Relaxed crystal structures

Ti3Cu4Al2 (P-3m1), relaxed in r2SCAN:
{"group": "P-3m1", "cell": {"a": 4.263, "c": 7.957}, "sites": [["Ti", "1a", 0, 0, 0], ["Ti", "2d", "1/3", "2/3", 0.4227], ["Cu", "2c", 0, 0, 0.3375], ["Cu", "2d", "1/3", "2/3", 0.0961], ["Al", "2d", "1/3", "2/3", 0.7782]]}

Ti3Cu4Al2 (P63/mcm), relaxed in r2SCAN:
{"group": "P6_3/mcm", "cell": {"a": 8.534, "c": 8.112}, "sites": [["Ti", "12k", 0.6602, 0, 0.0646], ["Al", "2b", 0, 0, 0], ["Al", "6g", 0.188, 0, 0.25], ["Cu", "4d", "1/3", "2/3", 0], ["Cu", "12j", 0.4951, 0.6608, 0.25]]}

Ti3Cu4Al2 (Cmcm), relaxed in r2SCAN:
{"group": "Cmcm", "cell": {"a": 14.828, "b": 8.576, "c": 7.97}, "sites": [["Ti", "8f", 0, 0.6665, 0.0688], ["Ti", "16h", 0.3323, 0.6671, 0.0619], ["Al", "4a", 0, 0, 0], ["Al", "8e", 0.3337, 0, 0], ["Al", "4c", 0, 0.1829, 0.25], ["Cu", "8g", 0.0854, 0.917, 0.25], ["Cu", "8g", 0.3325, 0.1723, 0.25], ["Cu", "8g", 0.4178, 0.9194, 0.25], ["Cu", "8g", 0.2477, 0.9162, 0.25]]}

Ti6HgBi (Pm-3), relaxed in r2SCAN:
{"group": "Pm-3", "cell": {"a": 5.249}, "sites": [["Ti", "6f", 0.2428, 0, 0.5], ["Hg", "1a", 0, 0, 0], ["Bi", "1b", 0.5, 0.5, 0.5]]}

Ti3Cu4Al2 (P-3m1), no spin, relaxed in r2SCAN:
{"group": "P-3m1", "cell": {"a": 4.257, "c": 7.95}, "sites": [["Ti", "1a", 0, 0, 0], ["Ti", "2d", "1/3", "2/3", 0.4168], ["Cu", "2c", 0, 0, 0.3425], ["Cu", "2d", "1/3", "2/3", 0.0921], ["Al", "2d", "1/3", "2/3", 0.7757]]}
